Relaxed structures from a DFT study of interstitial H next to interstitial O in HfZrO4 (Pc)

They can include metastable forms and reference structures, such as a clean host or a free molecule. Learned potentials proposed many of the starting structures, and made any amorphous part.

A periodic cell (HHf24O97Zr24, charge +1), relaxed in HSE06:
146
Lattice="-5.2703 -10.0914 5.0721 -5.2277 5.0457 -10.1443 5.2845 -5.0457 -10.1443" pbc="T T T"
Zr -0.149 -1.088 -17.653
O -1.353 -4.849 -16.478
O -1.354 0.204 -16.468
O -0.626 -2.132 -15.777
Hf -2.418 -6.225 -15.224
Hf 0.16 -3.913 -15.176
Hf -2.415 -1.185 -15.189
O -3.792 -5.236 -13.952
O -3.808 -0.188 -13.979
O -1.175 -4.87 -13.949
O -1.157 0.178 -13.945
O -4.522 -7.898 -13.383
O -1.88 -7.223 -13.424
O -4.528 -2.896 -13.412
O 0.706 -2.904 -13.351
O -1.926 -2.162 -13.357
Zr -2.734 -8.881 -12.667
Zr -5.382 -6.22 -12.673
Zr -0.115 -6.235 -12.664
Zr -2.761 -3.873 -12.665
Zr -0.124 -1.191 -12.665
Zr -2.739 1.172 -12.717
Zr 2.499 -3.86 -12.637
O -3.991 -0.257 -11.471
O -1.339 -9.867 -11.392
O -4.005 -5.236 -11.4
O 1.265 -5.246 -11.401
O -1.371 -4.864 -11.411
O 3.883 -4.872 -11.398
O -1.379 0.18 -11.403
O -3.958 -10.302 -11.349
O -3.33 2.166 -10.989
O -5.938 -7.226 -10.853
O -0.686 -7.221 -10.856
O -5.943 -2.19 -10.874
O -3.308 -7.908 -10.839
O -3.312 -2.885 -10.849
O 1.944 -2.869 -10.839
O -0.689 -2.188 -10.843
Hf -5.095 1.083 -10.335
Hf 0.2 -3.889 -10.152
Hf -2.424 -1.197 -10.163
Hf -2.364 -11.122 -10.077
Hf -5.043 -8.888 -10.103
Hf 0.232 -8.898 -10.145
Hf -2.428 -6.208 -10.13
Hf 2.85 -6.228 -10.131
Hf -5.06 -3.872 -10.136
O -1.163 -9.891 -8.864
O -3.816 -5.218 -8.868
O 1.441 -5.236 -8.888
O -6.438 -4.85 -8.857
O -1.187 -4.853 -8.883
O 4.059 -4.842 -8.881
O -3.81 -0.086 -8.933
O -6.407 0.215 -8.912
O -1.156 0.151 -8.883
O -4.592 2.537 -8.904
O -3.792 -10.246 -8.837
O -7.152 -7.228 -8.362
O -1.909 -12.244 -8.298
O -4.54 -7.905 -8.309
O 0.731 -7.913 -8.328
O -1.909 -7.211 -8.325
O 3.358 -7.194 -8.274
O 0.71 -2.889 -8.338
O -4.529 -2.833 -8.348
O -7.159 -2.157 -8.328
O -1.93 -2.146 -8.312
Zr -0.126 -11.285 -7.583
Zr -2.763 -8.88 -7.561
Zr 2.492 -8.899 -7.61
Zr -5.417 -6.223 -7.581
Zr -0.136 -6.22 -7.607
Zr -8.01 -3.862 -7.583
Zr -2.776 -3.857 -7.605
Zr 2.48 -3.861 -7.617
Zr -5.387 -1.159 -7.612
Zr -0.107 -1.215 -7.599
Zr -2.644 1.068 -7.635
O -4.512 2.085 -7.564
O -4.019 -10.281 -6.318
O 1.247 -10.275 -6.336
O -1.384 -9.903 -6.326
O -9.298 -5.245 -6.311
O -4.039 -5.23 -6.329
O 1.244 -5.232 -6.348
O -6.683 -4.883 -6.303
O -1.396 -4.861 -6.348
O -3.98 -0.203 -6.326
O -1.368 0.188 -6.316
O -0.697 -12.274 -5.78
O -3.344 -7.899 -5.778
O 1.944 -7.914 -5.779
O -5.989 -7.24 -5.769
O -0.702 -7.232 -5.791
O -8.594 -2.853 -5.794
O -3.344 -2.887 -5.779
O 1.919 -2.851 -5.813
O -5.961 -2.188 -5.808
O -0.711 -2.191 -5.803
O -3.162 2.078 -5.542
Hf 0.194 -13.959 -5.052
Hf -2.437 -11.265 -5.064
Hf -5.071 -8.918 -5.075
Hf 0.19 -8.924 -5.077
Hf -2.445 -6.205 -5.079
Hf -5.099 -3.889 -5.06
Hf 0.189 -3.879 -5.085
Hf -2.452 -1.222 -5.066
H -2.453 1.562 -5.141
Hf -7.761 -6.268 -5.042
O -3.818 -10.279 -3.799
O -1.195 -9.907 -3.806
O -3.827 -5.234 -3.805
O -9.054 -5.141 -3.773
O -6.449 -4.905 -3.787
O -1.205 -4.868 -3.827
O -3.833 -0.183 -3.803
O -1.214 0.215 -3.818
O -1.93 -12.257 -3.251
O -1.938 -7.233 -3.282
O -4.56 -2.881 -3.256
O 0.7 -2.873 -3.299
O -1.936 -2.175 -3.292
O -4.573 -7.932 -3.247
O -7.226 -7.26 -3.229
Zr -0.17 -6.269 -2.581
Zr -2.778 -8.922 -2.538
Zr -5.404 -6.238 -2.519
Zr -2.79 -3.863 -2.549
Zr -0.159 -1.185 -2.547
O -4.026 -10.281 -1.255
O -1.408 -9.901 -1.252
O -4.029 -5.237 -1.264
O -1.423 -4.904 -1.309
O -0.778 -2.25 -0.84
O -3.341 -7.901 -0.724
O -5.984 -7.227 -0.684
O -3.343 -2.864 -0.716
Hf -2.449 -11.272 0.002
Hf -5.03 -8.913 0.019
Hf -2.456 -6.23 0.006
O -3.828 -10.266 1.276
O -3.825 -5.221 1.264
O -4.547 -7.912 1.815

A periodic cell (HHf24O97Zr24, charge -1), relaxed in HSE06:
146
Lattice="-5.2703 -10.0914 5.0721 -5.2277 5.0457 -10.1443 5.2845 -5.0457 -10.1443" pbc="T T T"
Zr -0.039 -1.236 -17.682
O -1.375 -4.871 -16.47
O -1.457 0.133 -16.463
O -0.569 -2.193 -15.836
Hf -2.424 -6.225 -15.203
Hf -2.435 -1.173 -15.194
Hf 0.21 -3.898 -15.057
O 2.148 -3.234 -14.801
O -3.813 -0.175 -13.968
O -3.803 -5.214 -13.942
O -1.216 -4.876 -13.927
O -1.191 0.185 -13.941
O -4.495 -7.878 -13.446
O -1.898 -7.224 -13.4
O -4.527 -2.869 -13.398
O -1.944 -2.15 -13.365
O 0.506 -3.027 -13.054
Zr -5.378 -6.224 -12.699
Zr -2.761 -3.873 -12.662
Zr 2.438 -3.849 -12.739
Zr -2.757 1.189 -12.702
Zr -2.773 -8.891 -12.609
Zr -0.139 -6.261 -12.644
Zr -0.155 -1.179 -12.637
O -4.226 -9.96 -11.504
O -1.419 -9.96 -11.395
O 1.274 -5.258 -11.388
O -4.02 -5.22 -11.401
O -1.375 -4.865 -11.389
O 3.885 -4.841 -11.424
O -4.001 -0.2 -11.433
O -1.382 0.187 -11.414
O -5.967 -7.221 -10.898
O -5.944 -2.184 -10.866
O -3.322 2.192 -10.926
O -3.315 -7.84 -10.816
O -0.694 -7.251 -10.828
O -3.316 -2.876 -10.846
O 1.967 -2.878 -10.798
O -0.688 -2.148 -10.773
Hf 0.227 -3.868 -10.163
Hf -2.431 -1.191 -10.166
Hf -5.075 1.168 -10.201
Hf -5.116 -8.863 -10.11
Hf 0.193 -8.936 -10.129
Hf -2.42 -6.199 -10.11
Hf 2.85 -6.2 -10.14
Hf -5.067 -3.864 -10.14
Hf -2.375 -11.43 -9.958
O -3.84 -10.337 -8.901
O -1.168 -9.936 -8.862
O -3.809 -5.213 -8.865
O 1.459 -5.235 -8.872
O -6.442 -4.862 -8.888
O -1.168 -4.85 -8.866
O 4.114 -4.881 -8.867
O -3.822 -0.225 -8.907
O -6.434 0.17 -8.89
O -1.189 0.17 -8.909
O -4.557 2.135 -8.494
O -7.142 -7.228 -8.379
O -4.513 -7.919 -8.31
O 0.714 -7.927 -8.318
O -1.909 -7.221 -8.301
O 3.37 -7.223 -8.304
O -4.559 -2.865 -8.32
O 0.705 -2.888 -8.317
O -7.16 -2.17 -8.328
O -1.937 -2.152 -8.313
O -1.879 -12.153 -8.015
Zr -2.759 1.114 -7.731
Zr -2.763 -8.936 -7.615
Zr 2.507 -8.902 -7.607
Zr -5.382 -6.214 -7.617
Zr -0.136 -6.223 -7.603
Zr -8.03 -3.859 -7.618
Zr 2.497 -3.879 -7.6
Zr -2.776 -3.838 -7.589
Zr -5.404 -1.162 -7.585
Zr -0.139 -1.2 -7.627
Zr -0.081 -11.273 -7.534
O -3.298 2.998 -6.68
O -4.02 -0.027 -6.355
O -1.403 0.215 -6.381
O -4.017 -10.266 -6.34
O 1.256 -10.25 -6.302
O -1.369 -9.867 -6.313
O -9.271 -5.232 -6.342
O -4.025 -5.211 -6.32
O 1.194 -5.216 -6.333
O -6.638 -4.843 -6.349
O -1.416 -4.844 -6.328
O -5.944 -7.236 -5.871
O -3.32 -7.905 -5.789
O 1.945 -7.895 -5.79
O -0.686 -7.203 -5.767
O -8.578 -2.851 -5.831
O 1.912 -2.854 -5.792
O -3.358 -2.803 -5.794
O -5.949 -2.166 -5.769
O -0.722 -2.163 -5.804
O -0.631 -12.231 -5.677
Hf 0.196 -13.974 -5.05
Hf -2.421 -11.278 -5.078
Hf -5.063 -8.894 -5.076
Hf 0.185 -8.899 -5.061
Hf -7.679 -6.215 -5.123
Hf -2.441 -6.217 -5.072
Hf -5.074 -3.863 -5.05
Hf 0.166 -3.853 -5.082
Hf -2.453 -1.117 -5.076
O -3.824 -10.275 -3.821
O -1.198 -9.896 -3.799
O -9.019 -5.255 -3.797
O -3.814 -5.238 -3.796
O -6.437 -4.889 -3.813
O -1.199 -4.859 -3.808
O -3.932 -0.38 -3.768
O -1.184 0.153 -3.822
O -7.058 -7.312 -3.456
O -4.531 -7.913 -3.262
O -1.922 -7.222 -3.265
O 0.703 -2.864 -3.279
O -1.931 -2.186 -3.293
O -1.935 -12.256 -3.241
O -4.589 -2.946 -3.198
Zr -2.777 -8.916 -2.546
Zr -5.396 -6.211 -2.532
Zr -0.163 -6.226 -2.548
Zr -2.785 -3.844 -2.521
Zr -0.165 -1.176 -2.537
H -8.102 -6.684 -2.361
O -4.037 -10.288 -1.279
O -1.411 -9.895 -1.263
O -1.424 -4.881 -1.272
O -4.043 -5.246 -1.246
O -0.748 -2.204 -0.774
O -3.337 -7.921 -0.714
O -5.959 -7.26 -0.692
O -3.341 -2.869 -0.69
Hf -2.462 -11.26 -0.019
Hf -5.074 -8.945 -0.012
Hf -2.458 -6.229 0.006
O -3.834 -10.277 1.256
O -3.825 -5.231 1.28
O -4.574 -7.923 1.799

A periodic cell (HHf24O97Zr24, charge -3), relaxed in HSE06:
146
Lattice="-5.2703 -10.0914 5.0721 -5.2277 5.0457 -10.1443 5.2845 -5.0457 -10.1443" pbc="T T T"
Zr -0.104 -1.193 -17.75
O -1.375 -4.891 -16.51
O -1.389 0.193 -16.494
O -0.743 -2.245 -16.052
Hf 0.282 -3.842 -15.271
Hf -2.405 -6.224 -15.213
Hf -2.365 -1.167 -15.205
O 1.086 -2.384 -14.067
O -1.143 -4.839 -13.993
O -3.783 -5.23 -13.942
O -3.764 -0.205 -13.946
O -1.119 0.138 -13.95
O -4.541 -7.909 -13.431
O -1.889 -7.216 -13.413
O -4.503 -2.879 -13.393
O -1.803 -2.204 -13.371
Zr -5.378 -6.237 -12.655
Zr -0.106 -6.14 -12.653
Zr -2.725 -3.873 -12.686
Zr -2.705 1.15 -12.693
Zr -2.749 -8.905 -12.65
Zr 2.347 -3.659 -12.456
Zr 0.047 -1.362 -12.545
O 0.355 -3.385 -12.125
O -4.072 -10.264 -11.377
O -1.435 -9.937 -11.382
O -4.034 -5.207 -11.394
O -1.46 -4.952 -11.395
O 3.894 -4.846 -11.448
O -4.008 -0.182 -11.426
O -1.391 0.173 -11.405
O 1.321 -5.427 -11.335
O -3.34 -7.879 -10.902
O -0.698 -7.267 -10.852
O -3.258 -2.858 -10.861
O -5.917 -2.176 -10.858
O -3.312 2.19 -10.899
O -5.918 -7.21 -10.823
O -0.585 -2.001 -10.469
Hf 2.839 -6.222 -10.161
O 2.135 -3.16 -10.249
Hf -5.063 1.177 -10.185
Hf -5.058 -8.92 -10.095
Hf 0.167 -8.942 -10.118
Hf -2.451 -6.243 -10.122
Hf -5.044 -3.86 -10.139
Hf 0.205 -3.883 -10.11
Hf -2.418 -1.16 -10.124
Hf -2.538 -11.401 -10.035
O -1.154 -9.976 -8.853
O -3.803 -5.205 -8.865
O -6.415 -4.853 -8.877
O -1.212 -4.858 -8.867
O 4.084 -4.887 -8.892
O -3.842 -0.189 -8.904
O -6.434 0.188 -8.9
O -1.201 0.219 -8.868
O -3.708 -10.102 -8.837
O 1.4 -5.321 -8.831
O -1.677 -12.477 -8.504
O 3.336 -7.232 -8.35
O -7.136 -2.179 -8.356
O -4.543 2.199 -8.447
O 0.686 -7.96 -8.282
O -4.513 -7.84 -8.335
O -7.147 -7.227 -8.339
O -1.89 -7.222 -8.334
O -4.539 -2.87 -8.329
O -1.988 -2.114 -8.234
O 0.629 -2.957 -8.131
Zr 2.461 -3.863 -7.663
Zr -2.76 1.17 -7.689
Zr -0.13 -11.296 -7.611
Zr 2.492 -8.893 -7.596
Zr -5.384 -6.202 -7.605
Zr -0.128 -6.219 -7.595
Zr -7.999 -3.862 -7.611
Zr -2.763 -3.846 -7.575
Zr -5.401 -1.172 -7.621
Zr -0.168 -1.191 -7.595
Zr -2.742 -8.867 -7.538
H -3.135 -11.888 -6.934
O 1.233 -10.287 -6.317
O -4.07 -10.138 -6.262
O -1.387 -9.917 -6.323
O -9.272 -5.235 -6.331
O -4.024 -5.204 -6.314
O 1.246 -5.249 -6.309
O -1.389 -4.867 -6.324
O -6.646 -4.844 -6.319
O -4.021 -0.197 -6.345
O -1.42 0.185 -6.349
O -3.345 2.225 -6.09
O -0.736 -12.299 -5.814
O 1.923 -7.912 -5.759
O -3.344 -7.842 -5.753
O -5.968 -7.216 -5.824
O -0.713 -7.244 -5.773
O -8.6 -2.851 -5.802
O -3.33 -2.852 -5.751
O 1.952 -2.873 -5.762
O -5.965 -2.195 -5.807
O -0.715 -2.189 -5.762
Hf 0.176 -13.976 -5.089
Hf -2.478 -11.304 -5.052
Hf 0.188 -8.93 -5.07
Hf -7.703 -6.214 -5.085
Hf 0.211 -3.858 -5.081
Hf -5.111 -8.874 -5.041
Hf -2.433 -6.194 -5.037
Hf -5.062 -3.844 -5.041
Hf -2.433 -1.138 -5.034
O -1.078 0.049 -3.876
O -3.846 -10.296 -3.773
O -1.204 -9.924 -3.814
O -9.064 -5.215 -3.799
O -3.813 -5.194 -3.782
O -1.166 -4.866 -3.804
O -6.448 -4.849 -3.793
O -3.795 -0.037 -3.791
O -7.149 -7.239 -3.357
O 0.72 -2.887 -3.273
O -4.539 -7.899 -3.248
O -1.914 -7.227 -3.245
O -4.553 -2.809 -3.248
O -1.94 -2.188 -3.242
O -1.931 -12.205 -3.137
Zr -0.138 -1.186 -2.552
Zr -2.797 -8.923 -2.525
Zr -5.452 -6.225 -2.504
Zr -0.14 -6.23 -2.541
Zr -2.795 -3.839 -2.495
O -1.416 -9.888 -1.252
O -1.416 -4.884 -1.278
O -4.062 -10.27 -1.24
O -4.067 -5.246 -1.245
O -5.999 -7.263 -0.787
O -0.738 -2.204 -0.76
O -3.334 -7.901 -0.724
O -3.326 -2.938 -0.652
Hf -2.449 -11.275 -0.001
Hf -5.109 -8.898 0.024
Hf -2.46 -6.219 0
O -3.775 -10.272 1.282
O -3.817 -5.245 1.284
O -4.479 -7.911 1.797

A periodic cell (HHf24O97Zr24, charge +1), relaxed in DD-r2SCAN (20.5% exact exchange):
146
Lattice="-5.2573 -10.0683 5.0593 -5.2122 5.0342 -10.1186 5.2723 -5.0342 -10.1186" pbc="T T T"
Zr -0.138 -1.088 -17.611
O -1.338 -4.836 -16.436
O -1.336 0.208 -16.427
O -0.614 -2.117 -15.714
Hf -2.407 -6.209 -15.185
Hf -2.406 -1.179 -15.151
Hf 0.164 -3.904 -15.14
O -3.786 -5.232 -13.92
O -1.176 -4.85 -13.918
O -3.804 -0.196 -13.946
O -1.16 0.187 -13.914
O -1.88 -7.195 -13.378
O -4.521 -2.902 -13.366
O -4.515 -7.894 -13.337
O 0.7 -2.91 -13.304
O -1.927 -2.144 -13.31
Zr -2.729 1.169 -12.685
Zr -2.723 -8.865 -12.637
Zr -5.363 -6.205 -12.642
Zr -0.109 -6.218 -12.633
Zr -2.748 -3.865 -12.634
Zr 2.497 -3.853 -12.605
Zr -0.12 -1.187 -12.637
O -1.325 -9.842 -11.363
O -3.983 -5.229 -11.371
O 1.274 -5.239 -11.371
O 3.884 -4.857 -11.369
O -1.356 -4.85 -11.382
O -3.969 -0.26 -11.44
O -1.364 0.184 -11.376
O -3.935 -10.285 -11.323
O -3.315 2.159 -10.946
O -3.292 -7.896 -10.798
O -5.914 -7.205 -10.811
O -0.677 -7.201 -10.815
O -3.296 -2.883 -10.806
O 1.946 -2.868 -10.796
O -5.921 -2.18 -10.833
O -0.679 -2.179 -10.802
Hf -5.078 1.079 -10.309
Hf -2.355 -11.096 -10.053
Hf -5.028 -8.871 -10.079
Hf 0.234 -8.88 -10.119
Hf -2.419 -6.193 -10.105
Hf 2.846 -6.212 -10.106
Hf -5.044 -3.866 -10.111
Hf 0.203 -3.881 -10.125
Hf -2.414 -1.192 -10.138
O 1.434 -5.232 -8.867
O -1.19 -4.835 -8.863
O 4.046 -4.828 -8.862
O -3.808 -0.096 -8.91
O -6.396 0.223 -8.893
O -1.16 0.158 -8.867
O -4.574 2.504 -8.863
O -3.788 -10.231 -8.82
O -1.166 -9.86 -8.844
O -3.812 -5.215 -8.849
O -6.426 -4.832 -8.838
O -1.909 -12.205 -8.265
O -4.534 -7.9 -8.277
O 0.725 -7.906 -8.296
O -7.14 -7.2 -8.329
O -1.909 -7.183 -8.293
O 0.702 -2.894 -8.304
O -4.524 -2.839 -8.315
O -7.145 -2.141 -8.296
O -1.931 -2.129 -8.28
O 3.349 -7.169 -8.243
Zr -0.121 -11.257 -7.565
Zr 2.491 -8.882 -7.592
Zr -5.399 -6.208 -7.564
Zr -0.131 -6.204 -7.588
Zr -7.986 -3.854 -7.565
Zr -2.765 -3.851 -7.587
Zr 2.478 -3.854 -7.598
Zr -5.369 -1.154 -7.594
Zr -0.105 -1.208 -7.582
Zr -2.642 1.069 -7.615
Zr -2.753 -8.863 -7.544
O -4.528 2.051 -7.519
O -3.998 -10.263 -6.303
O 1.255 -10.256 -6.32
O -1.37 -9.877 -6.31
O -9.262 -5.236 -6.295
O -4.017 -5.223 -6.313
O 1.253 -5.224 -6.331
O -6.654 -4.869 -6.288
O -1.381 -4.846 -6.332
O -3.957 -0.21 -6.308
O -1.355 0.193 -6.304
O -0.688 -12.242 -5.752
O -3.329 -7.886 -5.751
O 1.947 -7.9 -5.751
O -0.693 -7.211 -5.762
O -8.565 -2.851 -5.766
O 1.921 -2.851 -5.783
O -5.939 -2.18 -5.78
O -0.702 -2.18 -5.774
O -5.967 -7.22 -5.738
O -3.327 -2.887 -5.75
O -3.149 2.07 -5.515
Hf -2.428 -11.237 -5.053
Hf -5.055 -8.902 -5.064
Hf 0.192 -8.905 -5.064
Hf -2.438 -6.19 -5.067
Hf 0.19 -3.872 -5.073
Hf -2.443 -1.217 -5.055
H -2.44 1.559 -5.117
Hf 0.195 -13.93 -5.04
Hf -7.736 -6.25 -5.03
Hf -5.083 -3.882 -5.048
O -3.814 -10.263 -3.793
O -1.198 -9.878 -3.8
O -3.824 -5.231 -3.798
O -9.039 -5.141 -3.766
O -6.439 -4.886 -3.78
O -1.208 -4.849 -3.821
O -3.829 -0.19 -3.797
O -1.218 0.223 -3.813
O -1.939 -7.206 -3.264
O 0.69 -2.879 -3.278
O -1.938 -2.158 -3.272
O -1.931 -12.219 -3.232
O -4.568 -7.926 -3.228
O -7.216 -7.228 -3.203
O -4.555 -2.886 -3.237
Zr -0.167 -6.254 -2.576
Zr -2.768 -8.903 -2.534
Zr -5.388 -6.223 -2.513
Zr -2.78 -3.856 -2.544
Zr -0.157 -1.181 -2.541
O -4.006 -10.262 -1.253
O -4.01 -5.229 -1.26
O -1.412 -4.892 -1.308
O -1.394 -9.875 -1.25
O -0.769 -2.241 -0.825
O -3.327 -7.887 -0.71
O -5.964 -7.207 -0.667
O -3.328 -2.863 -0.7
Hf -2.441 -11.244 0.002
Hf -5.016 -8.896 0.017
Hf -2.449 -6.213 0.004
O -3.826 -10.251 1.269
O -3.823 -5.218 1.258
O -4.542 -7.907 1.82

A periodic cell (HHf24O97Zr24, charge -1), relaxed in DD-r2SCAN (20.5% exact exchange):
146
Lattice="-5.2573 -10.0683 5.0593 -5.2122 5.0342 -10.1186 5.2723 -5.0342 -10.1186" pbc="T T T"
Zr -0.034 -1.233 -17.637
O -1.358 -4.856 -16.428
O -1.437 0.135 -16.421
O -0.56 -2.185 -15.782
Hf -2.413 -6.21 -15.167
Hf -2.423 -1.17 -15.158
Hf 0.212 -3.895 -15.022
O 2.142 -3.224 -14.764
O -3.796 -5.213 -13.912
O -1.216 -4.862 -13.897
O -3.807 -0.185 -13.937
O -1.191 0.188 -13.909
O -4.487 -7.877 -13.402
O -1.898 -7.199 -13.358
O -4.52 -2.877 -13.354
O -1.943 -2.137 -13.322
O 0.501 -3.036 -13.01
Zr -5.36 -6.212 -12.67
Zr 2.439 -3.843 -12.706
Zr -2.745 1.182 -12.671
Zr -2.759 -8.874 -12.58
Zr -0.134 -6.249 -12.612
Zr -2.749 -3.869 -12.631
Zr -0.15 -1.181 -12.608
O -4.195 -9.953 -11.461
O -1.405 -9.939 -11.368
O 1.283 -5.254 -11.361
O -3.998 -5.215 -11.373
O -1.361 -4.855 -11.362
O 3.886 -4.828 -11.394
O -3.98 -0.206 -11.405
O -1.368 0.187 -11.386
O -5.945 -7.204 -10.86
O -3.308 2.181 -10.889
O -3.301 -7.83 -10.777
O -0.687 -7.234 -10.789
O -3.301 -2.878 -10.806
O 1.97 -2.881 -10.756
O -5.922 -2.178 -10.828
O -0.679 -2.143 -10.734
Hf -5.059 1.16 -10.177
Hf 0.193 -8.923 -10.106
Hf -5.099 -8.849 -10.086
Hf -2.413 -6.185 -10.087
Hf 2.844 -6.188 -10.115
Hf -5.052 -3.86 -10.117
Hf 0.228 -3.865 -10.141
Hf -2.422 -1.19 -10.141
Hf -2.378 -11.399 -9.937
O -3.838 -10.322 -8.877
O 1.45 -5.234 -8.854
O -6.431 -4.846 -8.871
O -3.817 -0.233 -8.889
O -6.423 0.174 -8.872
O -1.187 0.169 -8.891
O -1.174 -9.909 -8.845
O -3.804 -5.21 -8.848
O 4.099 -4.865 -8.847
O -1.17 -4.834 -8.848
O -4.552 2.118 -8.466
O -4.507 -7.914 -8.282
O 0.706 -7.923 -8.288
O -7.129 -7.204 -8.35
O -1.91 -7.195 -8.27
O 3.356 -7.198 -8.272
O -4.552 -2.872 -8.291
O 0.697 -2.897 -8.287
O -7.148 -2.157 -8.297
O -1.938 -2.139 -8.282
O -1.886 -12.113 -7.984
Zr -2.748 1.109 -7.714
Zr -2.752 -8.918 -7.596
Zr 2.503 -8.886 -7.59
Zr -5.365 -6.201 -7.601
Zr -0.132 -6.21 -7.586
Zr -8.006 -3.855 -7.601
Zr 2.494 -3.874 -7.584
Zr -2.764 -3.835 -7.574
Zr -5.386 -1.161 -7.568
Zr -0.133 -1.2 -7.609
Zr -0.08 -11.248 -7.518
O -3.282 2.982 -6.666
O -1.39 0.216 -6.364
O -3.997 -10.25 -6.323
O 1.263 -10.233 -6.289
O -1.354 -9.842 -6.299
O -9.237 -5.227 -6.326
O -4.004 -5.206 -6.306
O 1.204 -5.212 -6.318
O -6.61 -4.83 -6.334
O -1.401 -4.832 -6.314
O -3.999 -0.035 -6.338
O -5.923 -7.219 -5.85
O -3.307 -7.894 -5.763
O 1.946 -7.884 -5.763
O -8.551 -2.852 -5.804
O 1.912 -2.854 -5.767
O -3.345 -2.804 -5.768
O -0.715 -2.157 -5.777
O -0.624 -12.202 -5.652
O -0.678 -7.185 -5.74
O -5.928 -2.16 -5.743
Hf -2.414 -11.252 -5.069
Hf -5.05 -8.879 -5.065
Hf 0.187 -8.884 -5.05
Hf -7.656 -6.202 -5.113
Hf -2.433 -6.203 -5.061
Hf 0.167 -3.849 -5.071
Hf -2.446 -1.116 -5.065
Hf 0.197 -13.946 -5.039
Hf -5.059 -3.859 -5.04
O -3.819 -10.262 -3.815
O -1.2 -9.87 -3.795
O -9.001 -5.256 -3.787
O -3.811 -5.236 -3.792
O -6.429 -4.873 -3.806
O -1.202 -4.843 -3.803
O -3.924 -0.385 -3.765
O -1.187 0.156 -3.814
O -7.036 -7.297 -3.452
O 0.694 -2.872 -3.263
O -1.932 -2.173 -3.275
O -1.936 -12.22 -3.225
O -4.524 -7.909 -3.245
O -1.923 -7.197 -3.248
O -4.583 -2.951 -3.182
Zr -2.767 -8.9 -2.541
Zr -5.382 -6.201 -2.527
Zr -0.161 -6.214 -2.544
Zr -2.775 -3.841 -2.517
Zr -0.162 -1.176 -2.532
H -8.087 -6.666 -2.355
O -4.018 -10.27 -1.277
O -1.397 -9.872 -1.262
O -1.411 -4.87 -1.271
O -4.023 -5.241 -1.245
O -0.743 -2.199 -0.763
O -3.325 -7.91 -0.7
O -5.943 -7.242 -0.678
O -3.328 -2.87 -0.676
Hf -2.456 -11.235 -0.021
Hf -5.063 -8.929 -0.013
Hf -2.452 -6.216 0.004
O -3.831 -10.264 1.249
O -3.823 -5.23 1.272
O -4.572 -7.919 1.805
